Relaxed point defects in AlGe (P-1)

Each is one defect in a periodic cell, named by the atoms that it adds and removes. Nearby atoms may have rearranged, and its site needn't be the most stable one. Unless it was free, the lattice is the bulk crystal's, which may come from another functional.

One interstitial C atom (Al32CGe32), relaxed in r2SCAN with the lattice free:
65
Lattice="-2.286 11.2272 0.0266 -10.1795 -1.3693 -5.441 -10.7371 -6.1153 5.3987" pbc="T T T"
Ge -12.716 1.92 -4.27
Ge -10.697 5.736 -4.255
Ge -10.264 -1.678 -4.246
Al -12.472 -0.516 -3.757
Al -10.643 3.308 -3.787
Al -12.701 7.105 -3.729
Al -8.146 -0.241 -3.613
Al -8.476 6.751 -3.626
Al -16.563 2.802 -1.781
Al -16.427 -4.631 -1.677
Al -18.595 -0.872 -1.678
Al -14.376 -0.852 -1.72
Al -12.421 2.878 -1.663
Al -14.516 6.624 -1.67
Al -6.1 -0.904 -1.618
Al -10.139 -0.803 -1.647
Al -3.906 2.828 -1.613
Al -8.158 2.898 -1.623
Al -6.061 6.595 -1.624
Al -10.326 6.656 -1.566
Ge -18.657 4.098 -1.423
Ge -18.502 -3.32 -1.179
Ge -14.299 -3.294 -1.247
Ge -16.463 0.398 -1.165
Ge -12.257 0.446 -1.159
Ge -10.268 4.188 -1.175
Ge -5.964 4.152 -1.155
Ge -3.869 0.39 -1.13
Ge -14.511 4.182 -1.126
Ge -8.132 7.892 -1.124
Ge -3.95 7.941 -1.122
Ge -12.399 7.969 -1.125
Ge -8.059 0.495 -0.951
Ge -19.073 2.853 0.649
Ge -10.848 -4.134 1.145
Ge -19.29 -4.029 1.133
Ge -14.975 -4.002 1.079
Ge -13.008 -0.352 1.142
Ge -11.03 3.313 1.106
Ge -6.723 3.267 1.112
Ge -8.898 7.021 1.133
Ge -17.088 -0.45 1.17
Ge -4.471 -0.435 1.185
Ge -15.42 3.404 1.162
Ge -4.641 7.096 1.185
Ge -8.811 -0.426 1.264
Al -13.148 4.621 1.543
Al -8.683 -2.894 1.625
Al -6.595 0.826 1.645
Al -8.805 4.569 1.575
Al -4.598 4.632 1.591
Al -6.762 8.336 1.642
Al -17.086 -2.858 1.664
Al -12.869 -2.773 1.697
Al -10.875 0.895 1.701
Al -15.06 0.972 1.661
Al -17.474 4.891 1.727
C -19.335 4.283 1.858
Al -10.671 4.205 3.617
Al -14.827 4.255 3.724
Al -10.452 -3.25 3.752
Al -12.642 0.5 3.766
Ge -12.683 5.531 4.219
Ge -12.518 -1.939 4.279
Ge -10.496 1.791 4.286
